Relaxed structures from a DFT study of Si substituting for Co at the Σ11 (113)[1-10] symmetric tilt grain boundary in fluorite CoSi2

They can include metastable forms and reference structures, such as a clean host or a free molecule. Learned potentials proposed many of the starting structures, and made any amorphous part.

A slab (Co59Si121, net moment 0.6 μB), relaxed in r2SCAN with the first 26 atoms held:
180
Lattice="9.3966 6.233 0 -5.638 6.233 0 0 0 36.9" pbc="T T F"
Si 1.898 6.158 16.86
Si 3.777 12.391 16.86
Si -1.894 6.297 16.988
Si 5.623 6.297 16.988
Co -0.006 2.196 17.152
Co 1.874 8.429 17.152
Si -3.769 4.502 17.34
Si 3.748 4.502 17.34
Si -0.004 4.662 17.339
Si 1.875 10.895 17.339
Co -3.834 6.801 18.39
Co 3.683 6.801 18.39
Co 0.057 6.857 18.439
Co 7.574 6.857 18.439
Si -1.757 2.994 18.504
Si 1.75 2.966 18.503
Si 0.123 9.226 18.504
Si 3.63 9.199 18.503
Si -3.775 4.689 19.567
Si 3.742 4.689 19.567
Si 0.009 4.753 19.599
Si 1.889 10.986 19.599
Si -1.894 6.41 19.857
Si 5.624 6.41 19.857
Si 0.006 0.122 19.954
Si 1.886 6.355 19.954
Si -0.046 3.308 6.502
Si 1.834 9.541 6.502
Co 0.043 5.592 6.836
Co 7.56 5.592 6.836
Si 0.107 7.9 7.226
Si 7.625 7.9 7.226
Si 1.733 1.738 7.258
Si 3.613 7.971 7.258
Si -1.783 6.137 7.972
Si 5.734 6.137 7.972
Si -5.604 6.227 7.971
Si 1.913 6.227 7.971
Co -1.922 8.365 8.243
Co 5.595 8.365 8.243
Co -0.018 2.236 8.614
Co 1.861 8.469 8.614
Si -3.781 4.382 8.699
Si 3.736 4.382 8.699
Si 0.026 4.477 8.771
Si 1.906 10.71 8.771
Si -1.976 2.722 9.588
Si 1.93 2.734 9.624
Si -0.096 8.955 9.588
Si 3.809 8.967 9.623
Co -1.923 5.003 9.905
Co 1.917 5.003 9.946
Co 5.594 5.003 9.905
Co 3.797 11.236 9.946
Si -1.897 7.275 10.334
Si 5.621 7.275 10.335
Si -0.006 0.995 10.457
Si 1.873 7.228 10.457
Si -0.017 5.571 11.12
Si 7.501 5.571 11.12
Si -3.75 5.572 11.176
Si 3.768 5.571 11.176
Co 1.9 1.592 11.616
Co -0.039 7.818 11.599
Co 3.779 7.825 11.616
Co 7.478 7.818 11.599
Si -1.896 3.873 11.955
Si 1.89 3.88 11.966
Si 5.622 3.873 11.955
Si 3.769 10.113 11.966
Si -0.013 2.16 12.794
Si -1.883 8.397 12.834
Si 1.866 8.393 12.794
Si 5.634 8.397 12.834
Co -0.008 4.466 13.11
Co 1.871 10.699 13.11
Co -3.758 4.452 13.177
Co 3.759 4.452 13.177
Si -3.767 6.714 13.621
Si 0 6.715 13.613
Si 3.751 6.714 13.621
Si 7.517 6.715 13.614
Si -1.875 5.024 14.346
Si 1.865 5.026 14.338
Si 5.642 5.024 14.346
Si 3.744 11.259 14.338
Co -0.006 1.048 14.875
Co -1.88 7.261 14.885
Co 1.873 7.281 14.874
Co 5.638 7.261 14.884
Si 3.762 3.314 15.136
Si -0.011 3.357 15.059
Si 5.642 9.548 15.136
Si 1.868 9.59 15.059
Si 1.946 1.595 16.058
Si 3.825 7.829 16.057
Si 7.436 7.85 16.076
Si -0.081 7.85 16.075
Co -1.856 3.929 16.399
Co 1.845 3.88 16.381
Co 5.661 3.929 16.4
Co 3.724 10.113 16.38
Co 1.869 4.014 20.514
Co -1.879 4.077 20.495
Co 5.643 4.08 20.502
Co 3.749 10.25 20.519
Si 1.872 1.737 20.761
Si -0.007 8.002 20.758
Si 3.768 7.973 20.768
Si 7.511 7.998 20.756
Si -0.015 3.442 21.731
Si 3.764 3.458 21.739
Si 5.643 9.689 21.747
Si 1.87 9.695 21.756
Co -0.011 1.174 21.949
Co -1.888 7.414 21.929
Co 1.882 7.419 21.947
Co 5.648 7.413 21.946
Si -1.901 5.171 22.515
Si 1.881 5.167 22.501
Si 5.638 5.171 22.526
Si 3.755 11.395 22.515
Si -3.765 6.851 23.214
Si -0.005 6.854 23.195
Si 3.765 6.857 23.218
Si 7.519 6.864 23.255
Co -3.777 4.59 23.729
Co -0.007 4.59 23.674
Co 3.75 4.596 23.715
Co 1.889 10.841 23.725
Si -0.01 2.295 24.009
Si -1.903 8.523 24.02
Si 1.894 8.538 24.012
Si 5.657 8.521 24.048
Si -1.875 3.999 24.855
Si 1.861 3.996 24.862
Si 5.64 4.021 24.874
Si 3.748 10.272 24.937
Co 1.827 1.712 25.238
Co 0.015 7.97 25.2
Co 3.762 7.973 25.237
Co 7.565 7.971 25.299
Si -0.004 5.724 25.626
Si -3.807 5.704 25.718
Si 3.756 5.722 25.693
Si 7.539 5.713 25.723
Si -1.889 7.349 26.341
Si 1.88 7.436 26.447
Si 5.646 7.391 26.442
Si 0.013 1.197 26.591
Co -1.873 5.117 26.841
Co 1.836 5.153 26.879
Co 5.655 5.154 26.889
Co 3.712 11.406 27.048
Si 1.886 2.845 27.213
Si 0.047 9.11 27.197
Si 3.755 9.066 27.208
Si -1.839 2.858 27.302
Si -3.683 4.536 28.032
Si 3.762 4.477 27.964
Si -0.051 4.647 28.029
Si 1.782 10.826 28.248
Co -1.841 8.46 28.254
Co 5.609 8.453 28.46
Co 1.884 8.576 28.518
Co 0.133 2.539 28.776
Si 1.779 6.35 28.806
Si -1.851 6.244 28.874
Si 5.486 6.19 28.928
Si 0.005 0.126 29.049
Co 3.839 10.126 29.287
Si -0.055 8.015 29.508
Si 7.502 8.09 29.605
Si 2.079 1.676 29.703
Si 3.703 7.796 29.652
Co 3.448 5.45 29.948
Co -3.728 5.661 29.947
Si 1.459 4.098 30.037
Si 3.839 3.254 30.419
Si 5.881 9.749 30.438

A slab (Co59Si121), relaxed in r2SCAN with the first 26 atoms held:
180
Lattice="9.3966 6.233 0 -5.638 6.233 0 0 0 36.9" pbc="T T F"
Si 1.898 6.158 16.86
Si 3.777 12.391 16.86
Si -1.894 6.297 16.988
Si 5.623 6.297 16.988
Co -0.006 2.196 17.152
Co 1.874 8.429 17.152
Si -3.769 4.502 17.34
Si 3.748 4.502 17.34
Si -0.004 4.662 17.339
Si 1.875 10.895 17.339
Co -3.834 6.801 18.39
Co 3.683 6.801 18.39
Co 0.057 6.857 18.439
Co 7.574 6.857 18.439
Si -1.757 2.994 18.504
Si 1.75 2.966 18.503
Si 0.123 9.226 18.504
Si 3.63 9.199 18.503
Si -3.775 4.689 19.567
Si 3.742 4.689 19.567
Si 0.009 4.753 19.599
Si 1.889 10.986 19.599
Si -1.894 6.41 19.857
Si 5.624 6.41 19.857
Si 0.006 0.122 19.954
Si 1.886 6.355 19.954
Si -0.038 3.364 6.431
Si 1.909 9.331 6.394
Si 7.528 5.548 6.575
Co 0.04 5.608 6.849
Si 7.535 8.059 7.121
Si 1.79 1.855 7.216
Si 0.101 7.912 7.216
Si 3.675 7.933 7.275
Si 5.607 6.12 7.945
Si -1.784 6.135 7.989
Si 1.901 6.249 7.977
Si 3.828 12.379 7.999
Co -1.917 8.383 8.237
Co 5.637 8.369 8.285
Co -0.036 2.136 8.459
Co 1.886 8.514 8.583
Si -3.781 4.388 8.701
Si 3.767 4.389 8.697
Si 0.016 4.418 8.762
Si 1.9 10.728 8.831
Si -1.916 2.72 9.606
Si 1.88 2.723 9.606
Si -0.083 8.954 9.585
Si 3.832 8.975 9.627
Co -1.915 5.004 9.915
Co 1.923 4.999 9.913
Co 5.613 5.006 9.929
Co 3.788 11.241 9.98
Si -1.902 7.283 10.327
Si -0.004 1.033 10.428
Si 1.876 7.237 10.432
Si 5.635 7.28 10.351
Si -0.003 5.567 11.105
Si -3.75 5.573 11.178
Si 3.764 5.569 11.17
Si 7.508 5.581 11.155
Co 1.897 1.602 11.609
Co -0.035 7.816 11.588
Co 3.772 7.825 11.615
Co 7.493 7.826 11.608
Si 1.892 3.886 11.949
Si -1.895 3.877 11.956
Si 5.622 3.874 11.957
Si 3.772 10.108 11.982
Si -0.005 2.163 12.791
Si -1.881 8.396 12.826
Si 1.863 8.392 12.793
Si 5.637 8.396 12.826
Co -0.003 4.47 13.105
Co 1.872 10.695 13.129
Co -3.754 4.455 13.185
Co 3.756 4.454 13.176
Si -3.764 6.719 13.611
Si 0 6.719 13.605
Si 3.751 6.715 13.617
Si 7.519 6.717 13.616
Si -1.869 5.028 14.346
Si 1.866 5.026 14.337
Si 5.64 5.025 14.346
Si 3.748 11.263 14.342
Co -0.003 1.049 14.875
Co -1.879 7.262 14.886
Co 1.872 7.278 14.875
Co 5.636 7.261 14.885
Si 3.76 3.315 15.133
Si -0.009 3.359 15.056
Si 5.643 9.546 15.137
Si 1.869 9.584 15.065
Si 1.947 1.595 16.057
Si 3.823 7.827 16.056
Si 7.436 7.849 16.076
Si -0.081 7.851 16.071
Co -1.855 3.929 16.398
Co 1.844 3.879 16.381
Co 5.66 3.929 16.4
Co 3.725 10.113 16.383
Co 1.869 4.016 20.518
Co -1.876 4.079 20.499
Co 5.641 4.078 20.499
Co 3.748 10.249 20.518
Si 1.878 1.738 20.759
Si -0.006 8 20.757
Si 3.757 7.971 20.759
Si 7.511 8 20.758
Si -0.013 3.453 21.745
Si 3.764 3.459 21.745
Si 1.866 9.686 21.745
Si 5.644 9.692 21.744
Co -0.004 1.18 21.95
Co -1.882 7.415 21.93
Co 1.875 7.413 21.95
Co 5.636 7.415 21.93
Si -1.888 5.171 22.521
Si 1.877 5.163 22.51
Si 5.63 5.171 22.52
Si 3.756 11.397 22.509
Si -3.758 6.849 23.203
Si 3.76 6.849 23.203
Si -0.007 6.861 23.221
Si 7.51 6.861 23.22
Co -3.765 4.593 23.724
Co -0.002 4.601 23.704
Co 3.753 4.594 23.724
Co 1.878 10.835 23.704
Si -0.01 2.301 24.013
Si -1.892 8.521 24.03
Si 1.869 8.535 24.013
Si 5.626 8.521 24.03
Si -1.875 4.028 24.89
Si 1.869 4.009 24.887
Si 5.643 4.027 24.89
Si 3.748 10.242 24.886
Co 1.843 1.705 25.225
Co 3.723 7.938 25.224
Co 0.011 7.976 25.238
Co 7.529 7.976 25.238
Si -3.77 5.705 25.711
Si 0.033 5.728 25.675
Si 3.747 5.705 25.712
Si 7.55 5.728 25.675
Si -1.886 7.408 26.418
Si 5.631 7.407 26.418
Si -0.024 1.166 26.504
Si 1.855 7.399 26.504
Co 1.842 5.125 26.945
Co -1.815 5.177 26.905
Co 5.702 5.177 26.905
Co 3.722 11.358 26.945
Si 1.807 2.823 27.177
Si -1.876 2.875 27.232
Si 0.004 9.108 27.232
Si 3.686 9.056 27.176
Si -3.681 4.614 28.015
Si 3.836 4.614 28.015
Si -0.068 4.549 28.166
Si 1.812 10.782 28.166
Co -1.945 8.6 28.337
Co 5.573 8.6 28.337
Co -0.043 2.296 28.575
Co 1.836 8.529 28.575
Si 0.013 0.059 28.932
Si -1.862 6.332 28.939
Si 1.893 6.292 28.933
Si 5.655 6.332 28.939
Co 1.912 3.969 29.231
Co 3.791 10.202 29.23
Si -0.124 8.046 29.567
Si 7.393 8.046 29.567
Si 1.913 1.697 29.657
Si 3.792 7.93 29.657
Co -3.76 5.688 29.97
Co 3.758 5.688 29.97
Si 3.921 3.503 30.417
Si 5.8 9.736 30.417
